Relaxed structures: Fm-3m NaCl(110) on R-3m LiRhO2(10-14)

3 cells of NaCl(110) on 4 of LiRhO2(10-14), with [001] along [20-2-1]; the film is strained by +5.0% and +3.1% in the plane and −2.5% along its normal. The learned potential PET-MAD placed the film on the substrate, for up to three pairs of terminations. DFT then relaxed up to 6 Å on each side of the interface, with the rest of the substrate held and the rest of the film rigid, and the same atoms of each slab alone.

The interface (30 Cl, 36 Li, 30 Na, 72 O and 36 Rh atoms), relaxed in r2SCAN+rVV10:
204
Lattice="0 5.8283 0 -12.1373 0 0 0 0 50.4" pbc="T T F"
O -10.624 0.586 7.109
O -7.59 0.586 7.109
O -4.555 0.586 7.109
O -1.521 0.586 7.109
Rh -9.107 1.934 7.064
Rh -6.073 1.934 7.064
Rh -3.039 1.934 7.064
Rh -0.005 1.934 7.064
O -10.624 3.357 7.125
O -7.59 3.357 7.125
O -4.556 3.357 7.125
O -1.521 3.357 7.125
Li -9.107 4.983 7.108
Li -6.072 4.983 7.108
Li -3.038 4.983 7.108
Li -0.004 4.983 7.108
O -9.103 2.118 9.041
O -6.069 2.118 9.041
O -3.035 2.118 9.041
O 0 2.118 9.041
Li -10.632 0.556 9.107
Li -7.598 0.556 9.107
Li -4.563 0.556 9.107
Li -1.529 0.556 9.107
Rh -10.621 3.495 9.165
Rh -7.587 3.495 9.165
Rh -4.552 3.495 9.165
Rh -1.518 3.495 9.165
O -9.103 4.878 9.227
O -6.069 4.878 9.227
O -3.034 4.878 9.227
O 0 4.878 9.227
O -10.619 0.66 11.299
O -7.584 0.66 11.299
O -4.55 0.66 11.299
O -1.516 0.66 11.299
Li -9.116 2.197 11.331
Li -6.082 2.197 11.331
Li -3.048 2.197 11.331
Li -0.013 2.197 11.331
O -10.619 3.695 11.252
O -7.584 3.695 11.252
O -4.55 3.695 11.252
O -1.516 3.695 11.252
Rh -9.103 5.09 11.265
Rh -6.068 5.09 11.265
Rh -3.034 5.09 11.265
Rh 0 5.09 11.265
O -9.103 5.278 13.308
O -6.069 5.278 13.308
O -3.034 5.278 13.308
O 0 5.278 13.308
Rh -10.62 0.844 13.356
Rh -7.586 0.844 13.356
Rh -4.551 0.844 13.356
Rh -1.517 0.844 13.356
O -9.103 2.237 13.404
O -6.069 2.237 13.404
O -3.034 2.237 13.404
O 0 2.237 13.404
Li -10.62 3.758 13.356
Li -7.586 3.758 13.356
Li -4.551 3.758 13.356
Li -1.517 3.758 13.356
O -10.62 1.03 15.408
O -7.586 1.03 15.408
O -4.551 1.03 15.408
O -1.517 1.03 15.408
Rh -9.103 2.424 15.456
Rh -6.069 2.424 15.456
Rh -3.034 2.424 15.456
Rh 0 2.424 15.456
O -10.62 3.817 15.504
O -7.586 3.817 15.504
O -4.551 3.817 15.504
O -1.517 3.817 15.504
Li -9.103 5.338 15.456
Li -6.069 5.338 15.456
Li -3.034 5.338 15.456
Li 0 5.338 15.456
O -9.103 2.61 17.508
O -6.069 2.61 17.508
O -3.034 2.61 17.508
O 0 2.61 17.508
Li -10.62 1.089 17.556
Li -7.586 1.089 17.556
Li -4.551 1.089 17.556
Li -1.517 1.089 17.556
Rh -10.62 4.003 17.556
Rh -7.586 4.003 17.556
Rh -4.551 4.003 17.556
Rh -1.517 4.003 17.556
O -9.103 5.397 17.604
O -6.069 5.397 17.604
O -3.034 5.397 17.604
O 0 5.397 17.604
Li -9.108 2.636 19.615
Li -6.07 2.634 19.584
Li -3.03 2.635 19.614
Li 0 2.623 19.609
O -10.617 4.187 19.608
O -7.582 4.195 19.608
O -4.553 4.194 19.608
O -1.518 4.187 19.607
O -10.624 1.155 19.701
O -7.59 1.161 19.698
O -4.545 1.161 19.697
O -1.512 1.154 19.699
Rh -9.103 5.588 19.652
Rh -6.068 5.592 19.652
Rh -3.032 5.587 19.651
Rh 0.001 5.582 19.65
O -12.134 5.757 21.672
O -9.091 5.781 21.677
O -6.067 5.795 21.676
O -3.042 5.78 21.675
Rh -10.618 1.324 21.791
Rh -7.585 1.342 21.784
Rh -4.548 1.341 21.783
Rh -1.514 1.323 21.79
Li -10.643 4.128 21.776
Li -1.493 4.124 21.77
Li -7.628 4.229 21.813
Li -4.507 4.224 21.81
O -12.135 2.706 21.925
O -9.127 2.726 21.928
O -6.065 2.717 21.926
O -3.006 2.723 21.925
Li -0.011 5.485 23.534
Li -9.316 5.562 23.574
Li -6.058 5.628 23.62
Li -2.825 5.555 23.569
O -10.577 1.402 23.827
O -7.547 1.448 23.811
O -4.584 1.444 23.812
O -1.55 1.398 23.825
Rh -6.065 2.906 23.902
O -10.637 4.201 23.909
O -1.496 4.196 23.904
O -7.584 4.282 23.855
O -4.542 4.278 23.857
Rh -12.133 2.792 23.972
Rh -9.055 2.848 23.967
Rh -3.073 2.843 23.965
Na -8.056 5.601 25.975
Na -4.029 5.587 25.983
Na -12.094 5.412 26.144
Cl -12.119 2.634 26.343
Cl -3.719 2.745 26.305
Cl -8.38 2.752 26.303
Cl -6.044 5.629 27.869
Na -6.045 2.704 27.963
Cl -10.088 5.601 28.034
Cl -1.991 5.598 28.03
Na -10.159 2.668 28.195
Na -1.931 2.667 28.194
Na -8.054 5.598 29.935
Na -4.026 5.598 29.933
Cl -8.03 2.685 29.969
Cl -4.055 2.685 29.969
Na -12.11 5.599 29.972
Cl -12.111 2.685 30.057
Na -10.087 2.684 31.904
Na -6.042 2.684 31.904
Na -1.996 2.684 31.904
Cl -10.087 5.598 31.904
Cl -6.042 5.598 31.904
Cl -1.996 5.598 31.904
Cl -12.11 2.684 33.818
Cl -8.065 2.684 33.818
Cl -4.019 2.684 33.818
Na -12.11 5.598 33.818
Na -8.065 5.598 33.818
Na -4.019 5.598 33.818
Na -10.087 2.684 35.732
Na -6.042 2.684 35.732
Na -1.996 2.684 35.732
Cl -10.087 5.598 35.732
Cl -6.042 5.598 35.732
Cl -1.996 5.598 35.732
Cl -12.11 2.684 37.647
Cl -8.065 2.684 37.647
Cl -4.019 2.684 37.647
Na -12.11 5.598 37.647
Na -8.065 5.598 37.647
Na -4.019 5.598 37.647
Na -10.09 2.685 39.53
Na -6.045 2.685 39.53
Na -1.999 2.685 39.53
Cl -10.088 5.598 39.573
Cl -6.042 5.598 39.573
Cl -1.996 5.598 39.573
Cl -12.11 2.684 41.473
Cl -8.064 2.684 41.473
Cl -4.019 2.684 41.473
Na -12.105 5.603 41.556
Na -8.059 5.603 41.556
Na -4.013 5.603 41.556
Na -10.089 2.691 43.209
Na -6.044 2.691 43.209
Na -1.998 2.691 43.209
Cl -10.083 5.598 43.39
Cl -6.037 5.598 43.39
Cl -1.992 5.598 43.39

The strained slab of Fm-3m NaCl(110) alone (30 Cl and 30 Na atoms), relaxed in r2SCAN+rVV10:
60
Lattice="0 5.8283 0 -12.1373 0 0 0 0 30.24" pbc="T T F"
Cl -12.103 2.676 6.506
Cl -8.057 2.676 6.506
Cl -4.012 2.676 6.506
Na -12.107 5.595 6.684
Na -8.062 5.595 6.684
Na -4.016 5.595 6.684
Na -10.08 2.678 8.34
Na -6.034 2.678 8.34
Na -1.989 2.678 8.34
Cl -10.083 5.592 8.422
Cl -6.037 5.592 8.422
Cl -1.992 5.592 8.422
Cl -12.104 2.678 10.325
Cl -8.059 2.678 10.325
Cl -4.013 2.678 10.325
Na -12.105 5.592 10.363
Na -8.059 5.592 10.363
Na -4.014 5.592 10.363
Na -10.082 2.678 12.248
Na -6.036 2.678 12.248
Na -1.99 2.678 12.248
Cl -10.082 5.592 12.248
Cl -6.036 5.592 12.248
Cl -1.99 5.592 12.248
Cl -12.104 2.678 14.163
Cl -8.059 2.678 14.163
Cl -4.013 2.678 14.163
Na -12.104 5.592 14.163
Na -8.059 5.592 14.163
Na -4.013 5.592 14.163
Na -10.082 2.678 16.077
Na -6.036 2.678 16.077
Na -1.99 2.678 16.077
Cl -10.082 5.592 16.077
Cl -6.036 5.592 16.077
Cl -1.99 5.592 16.077
Cl -12.104 2.678 17.991
Cl -8.059 2.678 17.991
Cl -4.013 2.678 17.991
Na -12.104 5.592 17.991
Na -8.059 5.592 17.991
Na -4.013 5.592 17.991
Na -10.084 2.679 19.874
Na -6.039 2.679 19.874
Na -1.993 2.679 19.874
Cl -10.082 5.592 19.917
Cl -6.036 5.592 19.917
Cl -1.991 5.592 19.917
Cl -12.104 2.678 21.818
Cl -8.059 2.678 21.818
Cl -4.013 2.678 21.818
Na -12.099 5.597 21.9
Na -8.053 5.597 21.9
Na -4.008 5.597 21.9
Na -10.084 2.685 23.553
Na -6.038 2.685 23.553
Na -1.992 2.685 23.553
Cl -10.077 5.592 23.734
Cl -6.031 5.592 23.734
Cl -1.986 5.592 23.734
